Relaxed structures from a DFT study of Mg on Ga's site in GaAl7N8 (Cm)

They can include metastable forms and reference structures, such as a clean host or a free molecule. Learned potentials proposed many of the starting structures, and made any amorphous part.

A periodic cell (Al28Ga3MgN32, charge -1), relaxed in r2SCAN:
64
Lattice="-5.0094 -6.2314 -5.3961 5.0094 -6.2314 5.3961 -5.0098 -6.2314 5.3975" pbc="T T T"
Al -4.992 -7.803 -2.696
N -4.375 -9.359 -1.818
Al -2.479 -9.35 -1.792
N -4.412 -6.231 -1.793
Al -2.509 -6.231 -1.799
Al -2.479 -3.111 -1.792
Mg -10 -12.463 0.004
N -6.91 -12.462 0.011
Al -4.99 -12.462 0.009
N -2.024 -12.462 0.004
Ga -5.011 -9.352 0.006
N -6.959 -9.343 0.002
N -1.895 -9.345 0.011
Al -4.994 -6.231 0.007
N -1.956 -6.231 0.007
Ga -0.002 -6.231 0.001
N -1.895 -3.117 0.011
Al -7.525 -10.901 0.918
N -4.4 -10.93 0.937
Al -2.495 -10.916 0.904
N -4.392 -7.766 0.914
Al -2.499 -7.797 0.911
N 0.619 -7.805 0.923
Al -2.499 -4.665 0.911
N 0.619 -4.657 0.923
N 0.641 -10.807 0.969
N 0.641 -1.656 0.969
N -6.897 -14.016 2.717
Al -5.001 -14.021 2.711
N -1.892 -14.026 2.711
N -6.896 -10.909 2.717
Al -5 -10.904 2.711
N -1.892 -10.899 2.711
Al 0.017 -10.89 2.7
Al -4.992 -7.773 2.704
N -1.885 -7.799 2.702
Al 0.012 -7.791 2.705
N -1.885 -4.663 2.702
Al 0.012 -4.671 2.705
N -4.352 -6.231 3.483
N -4.412 -15.578 3.602
Al -2.508 -15.579 3.597
N -4.374 -12.463 3.564
Al -2.475 -12.463 3.599
N -4.412 -9.347 3.602
Al -2.508 -9.346 3.597
N 0.635 -9.335 3.578
Al -2.495 -6.231 3.593
N 0.588 -6.231 3.593
Al 2.504 -6.231 3.613
Al -4.989 -15.585 5.419
N -1.894 -12.462 5.406
N -1.95 -9.35 5.398
Al -4.989 -9.34 5.419
Ga -0.002 -9.342 5.402
Al -2.498 -14.018 6.308
Al -2.498 -10.907 6.308
N 0.618 -10.928 6.31
Al -2.515 -7.793 6.314
N 0.609 -7.764 6.333
Al 2.514 -7.778 6.3
N -1.893 -14.017 8.099
N -1.893 -10.908 8.099
Al 0.017 -10.92 8.1

A periodic cell (Al28Ga3MgN32, charge +1), relaxed in r2SCAN:
64
Lattice="-5.0094 -6.2314 -5.3961 5.0094 -6.2314 5.3961 -5.0098 -6.2314 5.3975" pbc="T T T"
Al -4.976 -7.795 -2.714
N -4.378 -9.379 -1.832
Al -2.448 -9.35 -1.787
N -4.414 -6.232 -1.796
Al -2.515 -6.231 -1.832
Al -2.451 -3.114 -1.787
Al -4.968 -12.464 0.037
N -6.978 -9.349 0.033
Ga -5.006 -9.345 -0.005
N -1.89 -9.328 0.009
Al -4.988 -6.229 -0.004
N -1.963 -6.231 -0.021
N -1.891 -3.135 0.008
N -2.1 -12.463 0.08
Al -7.549 -10.92 0.918
Al -2.495 -10.884 0.933
N 0.597 -10.823 0.927
N -4.382 -7.777 0.873
Al -2.492 -7.791 0.889
N 0.633 -7.784 0.94
Al -2.489 -4.672 0.891
N 0.636 -4.678 0.94
N 0.599 -1.639 0.928
N -4.455 -10.909 0.95
N -6.918 -14.03 2.703
Al -5.008 -14.019 2.723
N -1.881 -14.026 2.745
N -6.917 -10.895 2.703
Al -5.007 -10.905 2.724
N -1.88 -10.896 2.74
Al 0.034 -10.9 2.681
Al -4.894 -7.76 2.684
N -1.915 -7.819 2.704
Al 0.016 -7.78 2.704
Al 0.019 -4.68 2.704
N -1.912 -4.647 2.706
N -4.273 -6.231 3.455
N -4.413 -15.581 3.601
Al -2.501 -15.545 3.618
N -4.378 -12.462 3.575
Al -2.47 -12.459 3.605
Al -2.503 -9.383 3.619
N -4.415 -9.344 3.604
N 0.628 -9.313 3.563
Al -2.619 -6.233 3.569
N 0.592 -6.23 3.619
Al 2.515 -6.231 3.671
Al -4.978 -15.562 5.418
Ga -5.01 -12.462 5.396
N -1.894 -12.464 5.412
Al -4.979 -9.363 5.421
N -1.97 -9.343 5.429
Ga 0.003 -9.348 5.392
N -1.92 -6.229 5.378
Al -2.459 -13.997 6.323
Al -2.457 -10.928 6.322
N 0.631 -10.915 6.27
Al -2.537 -7.771 6.313
N 0.558 -7.786 6.348
Al 2.518 -7.811 6.333
N -1.857 -13.984 8.135
N -1.856 -10.942 8.134
Al 0.116 -10.935 8.08
Mg -0.07 -12.463 10.676

A periodic cell (Al28Ga3MgN32, charge +1), relaxed in r2SCAN:
64
Lattice="-5.0094 -6.2314 -5.3961 5.0094 -6.2314 5.3961 -5.0098 -6.2314 5.3975" pbc="T T T"
Al -4.992 -7.8 -2.687
N -4.382 -9.359 -1.817
Al -7.511 -9.35 -1.797
Al -2.475 -9.349 -1.792
N -4.415 -6.231 -1.796
Al -2.505 -6.231 -1.797
Al -2.475 -3.113 -1.793
N -6.915 -12.462 0.009
Al -4.992 -12.463 0.004
N -2.049 -12.462 0.013
N -6.969 -9.349 0.01
Ga -5.005 -9.35 0.004
N -1.896 -9.341 0.009
Al -4.991 -6.231 0.004
N -1.959 -6.231 0.006
Ga 0.001 -6.231 0.001
N -1.896 -3.12 0.009
Al -7.512 -10.91 0.917
N -4.403 -10.934 0.931
Al -2.484 -10.889 0.917
N -4.395 -7.769 0.91
Al -2.493 -7.793 0.909
N 0.619 -7.804 0.922
Al -2.493 -4.668 0.909
N 0.619 -4.658 0.922
N 0.631 -10.804 0.969
N 0.631 -1.658 0.969
N -6.905 -14.016 2.714
Al -4.996 -14.02 2.712
N -1.899 -14.026 2.716
N -6.905 -10.909 2.714
Al -4.996 -10.905 2.712
N -1.9 -10.899 2.716
Al 0.017 -10.894 2.71
Al -4.987 -7.78 2.698
N -1.893 -7.795 2.705
Al 0.016 -7.791 2.701
N -1.893 -4.667 2.705
Al 0.016 -4.671 2.702
N -4.363 -6.231 3.485
N -4.415 -15.577 3.602
N -4.383 -12.462 3.565
Al -2.474 -12.463 3.607
N -4.415 -9.348 3.602
Al -2.502 -9.344 3.599
N 0.627 -9.335 3.579
Al -2.495 -6.231 3.593
N 0.592 -6.231 3.597
Al 2.514 -6.231 3.59
Al -4.989 -15.574 5.41
N -1.892 -12.462 5.408
Al -4.989 -9.352 5.41
N -1.96 -9.344 5.406
Ga 0.005 -9.344 5.401
Mg -4.973 -6.231 5.395
Al -2.489 -14.012 6.308
Al -2.489 -10.913 6.308
N 0.615 -10.925 6.306
Al -2.503 -7.783 6.313
N 0.607 -7.76 6.328
Al 2.525 -7.804 6.313
N -1.895 -14.019 8.101
N -1.895 -10.905 8.101
Al 0.023 -10.913 8.094

A periodic cell (Al56Ga7MgN64, charge -1), relaxed in r2SCAN:
128
Lattice="-10.0192 -6.2314 0.0014 10.0192 -6.2314 -0.0014 -0.0004 -6.2314 10.7936" pbc="T T T"
Al 0.012 -9.354 0.018
N -1.905 -9.342 0.004
Ga 5.005 -9.349 0
N -6.924 -6.232 0.005
Al -5.021 -6.231 0.004
Ga -0.002 -6.231 0
N 3.118 -6.232 0.002
Al 5.039 -6.231 0.003
N -1.905 -3.122 0.004
Al 0.012 -3.109 0.017
Ga 5.005 -3.114 0
Al -2.499 -10.915 0.9
Al 2.483 -10.901 0.912
Al -7.537 -7.794 0.914
N -4.396 -7.753 0.926
Al -2.502 -7.794 0.905
N 0.616 -7.806 0.923
Al 2.51 -7.787 0.904
N 5.615 -7.769 0.931
Al 7.521 -7.779 0.899
N -4.396 -4.709 0.925
Al -2.502 -4.669 0.905
N 0.616 -4.656 0.923
Al 2.51 -4.677 0.904
N 5.615 -4.694 0.931
N 0.633 -10.807 0.965
N 0.633 -1.656 0.965
Al -5.01 -10.904 2.703
N -1.902 -10.901 2.707
Al 0.008 -10.895 2.692
N 3.121 -10.91 2.708
N -6.899 -7.785 2.709
Al -5.006 -7.786 2.704
N -1.897 -7.794 2.701
Al 0.007 -7.793 2.701
N 3.107 -7.787 2.705
Al 5.009 -7.79 2.701
N 8.118 -7.795 2.706
Al -5.006 -4.676 2.704
N -1.897 -4.669 2.701
Al 0.007 -4.67 2.701
N 3.107 -4.676 2.705
Al 0.008 -1.568 2.692
Al -2.485 -12.463 3.595
N 0.592 -12.463 3.602
Al 2.494 -12.463 3.591
Al -2.511 -9.351 3.593
Al 2.517 -9.352 3.599
Al -7.503 -9.343 3.6
N -4.416 -9.347 3.601
N 0.623 -9.341 3.576
N 5.603 -9.348 3.599
Al 7.508 -9.344 3.592
N -4.376 -6.231 3.563
Al -2.48 -6.231 3.598
N 0.592 -6.232 3.599
Al 2.494 -6.232 3.595
N 5.632 -6.231 3.561
N 0.623 -3.122 3.577
N -1.902 -12.463 5.402
Al 0.006 -12.463 5.396
N 3.054 -12.463 5.396
N -6.909 -9.346 5.402
Al -5.004 -9.346 5.4
N -1.96 -9.349 5.397
Ga -0.005 -9.347 5.398
N 3.11 -9.349 5.401
Al 5.015 -9.347 5.398
N 8.059 -9.345 5.396
Ga 10.014 -9.347 5.397
Ga -5.011 -6.231 5.396
N -1.902 -6.231 5.401
Al 0.008 -6.231 5.403
N 3.051 -6.232 5.398
Ga 5.005 -6.231 5.397
Al -2.5 -14.017 6.305
N 0.613 -13.987 6.322
Al 2.506 -14.024 6.304
Al -7.515 -10.9 6.309
N -4.394 -10.873 6.322
Al -2.501 -10.909 6.305
N 0.613 -10.938 6.322
Al 2.506 -10.902 6.304
N 5.624 -10.872 6.319
Al 7.52 -10.908 6.307
N -4.396 -7.821 6.32
Al -2.5 -7.786 6.308
N 0.613 -7.766 6.31
Al 2.504 -7.795 6.308
N 5.626 -7.82 6.32
N 0.613 -4.696 6.309
Al -5.006 -14.024 8.102
N -1.896 -14.014 8.099
Al 0.006 -14.021 8.102
N 3.111 -14.028 8.096
N -6.899 -10.897 8.097
Al -5.007 -10.901 8.102
N -1.896 -10.912 8.099
Al 0.006 -10.905 8.102
N 3.111 -10.899 8.097
Al 5.012 -10.903 8.099
N 8.118 -10.906 8.094
Al -5.008 -7.791 8.1
N -1.901 -7.789 8.095
Al 0.009 -7.772 8.098
N 3.121 -7.799 8.096
Al 0.009 -4.691 8.098
N 0.648 -6.232 8.88
Al -2.48 -15.582 8.997
N 0.59 -15.577 8.994
Al 2.492 -15.583 8.992
Al -7.521 -12.463 8.987
N -4.418 -12.463 8.997
Al -2.515 -12.463 8.993
N 0.629 -12.463 8.958
Al 2.529 -12.463 8.995
N 5.592 -12.463 8.982
Al 7.509 -12.463 9.005
N -4.379 -9.347 8.958
Al -2.48 -9.345 8.997
N 0.59 -9.35 8.994
Al 2.493 -9.344 8.992
N 5.64 -9.348 8.957
N 3.058 -15.577 10.788
Mg -10.007 -12.463 10.794
N -1.958 -12.463 10.791
N 7.987 -12.463 10.791
N 3.058 -9.35 10.788

A periodic cell (Al28Ga3MgN32, charge -1), relaxed in HSE06:
64
Lattice="-5.0094 -6.2314 -5.3961 5.0094 -6.2314 5.3961 -5.0098 -6.2314 5.3975" pbc="T T T"
Al -4.992 -7.802 -2.699
N -4.378 -9.359 -1.818
Al -2.479 -9.349 -1.792
N -4.414 -6.231 -1.792
Al -2.511 -6.231 -1.799
Al -2.48 -3.113 -1.792
Mg -9.997 -12.462 0.006
N -6.909 -12.462 0.008
Al -4.989 -12.463 0.011
N -2.025 -12.462 0.003
Ga -5.011 -9.354 0.007
Al 0.016 -9.354 0.022
N -6.957 -9.343 0.002
N -1.899 -9.346 0.009
Al -4.997 -6.231 0.007
N -1.957 -6.231 0.006
Ga -0.003 -6.231 0.003
N -1.899 -3.116 0.009
Al 0.017 -3.109 0.022
Al -7.519 -10.903 0.918
N -4.398 -10.929 0.939
Al -2.492 -10.915 0.905
N -4.39 -7.768 0.911
Al -2.496 -7.797 0.912
N 0.621 -7.805 0.919
Al -2.496 -4.665 0.912
N 0.621 -4.657 0.919
N 0.647 -10.803 0.968
N 0.647 -1.659 0.968
N -6.898 -14.015 2.719
Al -5.002 -14.025 2.713
N -1.894 -14.025 2.713
N -6.898 -10.91 2.719
Al -5.002 -10.9 2.713
N -1.894 -10.899 2.713
Al 0.017 -10.892 2.697
Al -4.994 -7.774 2.701
N -1.886 -7.799 2.704
Al 0.011 -7.789 2.701
N -1.887 -4.663 2.704
Al 0.011 -4.673 2.701
N -4.354 -6.231 3.48
N -4.411 -15.581 3.605
Al -2.507 -15.578 3.598
N -4.378 -12.462 3.565
Al -2.475 -12.462 3.6
N -4.411 -9.344 3.605
Al -2.507 -9.346 3.598
N 0.631 -9.334 3.578
Al -2.496 -6.231 3.592
N 0.586 -6.231 3.594
Al 2.502 -6.231 3.612
N -1.896 -12.462 5.404
N -1.948 -9.35 5.399
Ga -0.002 -9.339 5.403
Al -2.495 -14.016 6.308
Al -2.495 -10.909 6.308
N 0.62 -10.926 6.307
Al -2.509 -7.79 6.314
N 0.611 -7.764 6.335
Al 2.518 -7.778 6.301
N -1.896 -14.018 8.101
N -1.896 -10.906 8.101
Al 0.016 -10.919 8.097

A periodic cell (Al28Ga3MgN32, net moment 1 μB), relaxed in HSE06:
64
Lattice="-5.0094 -6.2314 -5.3961 5.0094 -6.2314 5.3961 -5.0098 -6.2314 5.3975" pbc="T T T"
Al -4.988 -7.804 -2.685
Al -7.514 -9.356 -1.79
N -4.373 -9.36 -1.817
Al -2.477 -9.346 -1.796
N -4.41 -6.231 -1.795
Al -2.506 -6.231 -1.801
Al -2.477 -3.117 -1.796
N -6.927 -12.463 0.008
Al -5.012 -12.463 0.009
N -2.103 -12.463 0.008
N -6.953 -9.352 0.007
Ga -5.006 -9.351 0
N -1.891 -9.337 0.007
Al -4.989 -6.231 0.007
N -1.947 -6.231 -0.001
N -1.891 -3.126 0.007
Al -7.522 -10.899 0.922
N -4.386 -10.94 0.928
Al -2.491 -10.845 0.946
N -4.387 -7.772 0.909
Al -2.494 -7.784 0.908
N 0.625 -7.802 0.922
Al -2.494 -4.679 0.908
N 0.625 -4.661 0.922
N 0.623 -10.804 0.968
N 0.623 -1.659 0.968
N -6.894 -14.016 2.711
Al -4.995 -14.017 2.716
N -1.888 -14.03 2.722
N -6.894 -10.909 2.71
Al -4.995 -10.909 2.716
N -1.888 -10.895 2.722
Al 0.021 -10.89 2.712
Al -4.989 -7.784 2.692
N -1.885 -7.795 2.703
Al 0.015 -7.796 2.7
N -1.884 -4.668 2.703
Al 0.015 -4.666 2.7
N -4.371 -6.231 3.479
Al 2.503 -6.231 3.533
N -4.409 -15.578 3.601
N -4.372 -12.463 3.567
Al -2.475 -12.463 3.607
N -4.408 -9.348 3.6
Al -2.504 -9.338 3.606
N 0.637 -9.334 3.579
Al -2.496 -6.231 3.584
N 0.601 -6.231 3.605
Al -4.987 -15.571 5.414
Ga -5.006 -12.463 5.399
N -1.888 -12.463 5.406
Al -4.987 -9.355 5.413
N -1.944 -9.342 5.404
Ga 0.004 -9.344 5.396
Mg -4.897 -6.231 5.398
Al -2.493 -14.019 6.299
Al -2.492 -10.906 6.299
N 0.623 -10.922 6.305
Al -2.513 -7.795 6.318
N 0.623 -7.754 6.324
Al 2.518 -7.849 6.342
N -1.889 -14.023 8.095
N -1.889 -10.902 8.095
Al 0.021 -10.91 8.088

A periodic cell (Al28Ga3MgN32, charge -1), relaxed in DD-RSH-CAM:
64
Lattice="-5.0094 -6.2314 -5.3961 5.0094 -6.2314 5.3961 -5.0098 -6.2314 5.3975" pbc="T T T"
Al -4.991 -7.802 -2.701
N -4.377 -9.359 -1.821
Al -2.479 -9.349 -1.792
N -4.413 -6.231 -1.793
Al -2.511 -6.231 -1.799
Al -2.479 -3.113 -1.793
Mg -9.998 -12.463 0.006
N -6.911 -12.462 0.008
Al -4.99 -12.463 0.013
N -2.028 -12.462 0.003
Ga -5.009 -9.354 0.007
Al 0.016 -9.354 0.024
N -6.959 -9.343 0.002
N -1.901 -9.346 0.009
Al -4.997 -6.231 0.007
N -1.957 -6.231 0.006
Ga 0 -6.231 0.003
N -1.901 -3.116 0.009
Al 0.016 -3.108 0.024
Al -7.52 -10.902 0.918
N -4.398 -10.931 0.94
Al -2.493 -10.916 0.905
N -4.389 -7.765 0.912
Al -2.496 -7.797 0.912
N 0.622 -7.808 0.921
Al -2.496 -4.665 0.912
N 0.622 -4.655 0.921
N 0.647 -10.803 0.968
N 0.647 -1.659 0.968
N -6.898 -14.016 2.719
Al -5.001 -14.024 2.713
N -1.894 -14.025 2.712
N -6.898 -10.909 2.719
Al -5.002 -10.901 2.713
N -1.894 -10.899 2.712
Al 0.018 -10.891 2.695
Al -4.993 -7.773 2.701
N -1.886 -7.799 2.704
Al 0.011 -7.789 2.701
N -1.887 -4.663 2.704
Al 0.011 -4.673 2.701
N -4.353 -6.231 3.48
N -4.41 -15.581 3.605
Al -2.507 -15.578 3.598
N -4.377 -12.462 3.563
Al -2.475 -12.462 3.599
N -4.41 -9.344 3.606
Al -2.507 -9.346 3.598
N 0.632 -9.335 3.576
Al -2.496 -6.231 3.591
N 0.586 -6.231 3.594
Al 2.501 -6.231 3.613
N -1.897 -12.462 5.404
N -1.95 -9.351 5.399
Ga 0 -9.34 5.403
Al -2.495 -14.017 6.308
Al -2.495 -10.908 6.308
N 0.621 -10.928 6.308
Al -2.51 -7.791 6.314
N 0.611 -7.762 6.336
Al 2.516 -7.777 6.301
N -1.896 -14.018 8.101
N -1.895 -10.907 8.101
Al 0.017 -10.921 8.097

A periodic cell (Al28Ga3MgN32, net moment 1 μB), relaxed in DD-RSH-CAM:
64
Lattice="-5.0094 -6.2314 -5.3961 5.0094 -6.2314 5.3961 -5.0098 -6.2314 5.3975" pbc="T T T"
Al -4.986 -7.804 -2.687
Al -7.515 -9.356 -1.788
N -4.372 -9.36 -1.82
Al -2.478 -9.347 -1.796
N -4.41 -6.231 -1.795
Al -2.507 -6.231 -1.801
Al -2.478 -3.116 -1.796
Mg -9.877 -12.463 0.003
N -6.928 -12.463 0.008
Al -5.013 -12.463 0.011
N -2.115 -12.463 0.006
N -6.954 -9.351 0.007
Ga -5.005 -9.35 -0.001
N -1.893 -9.336 0.009
Al -4.988 -6.231 0.007
N -1.947 -6.231 -0.001
N -1.893 -3.126 0.009
Al -7.522 -10.897 0.924
N -4.384 -10.942 0.93
N -4.386 -7.77 0.91
Al -2.495 -7.781 0.908
N 0.625 -7.805 0.924
Al -2.495 -4.682 0.908
N 0.625 -4.658 0.924
Al -2.498 -10.835 0.953
N 0.625 -10.804 0.968
N 0.625 -1.659 0.967
N -6.894 -14.017 2.713
Al -4.996 -14.016 2.716
N -1.887 -14.031 2.722
N -6.894 -10.908 2.713
Al -4.996 -10.909 2.716
N -1.887 -10.894 2.721
Al 0.023 -10.89 2.709
Al -4.988 -7.782 2.693
N -1.885 -7.797 2.703
Al 0.014 -7.797 2.7
N -1.885 -4.666 2.703
Al 0.014 -4.666 2.7
N -4.369 -6.231 3.479
Al 2.495 -6.231 3.518
N -4.409 -15.578 3.6
N -4.372 -12.463 3.565
Al -2.476 -12.463 3.605
N -4.409 -9.348 3.6
Al -2.505 -9.338 3.608
N 0.637 -9.334 3.576
Al -2.495 -6.231 3.581
N 0.6 -6.232 3.605
Al -4.986 -15.573 5.415
Ga -5.003 -12.463 5.4
N -1.889 -12.463 5.404
Al -4.986 -9.353 5.415
N -1.945 -9.342 5.403
Ga 0.004 -9.344 5.395
Al -2.493 -14.021 6.297
Al -2.493 -10.905 6.297
N 0.623 -10.924 6.307
Al 2.511 -7.859 6.349
Al -2.512 -7.797 6.321
N 0.625 -7.753 6.325
N -1.889 -14.022 8.093
N -1.889 -10.903 8.093
Al 0.022 -10.912 8.089
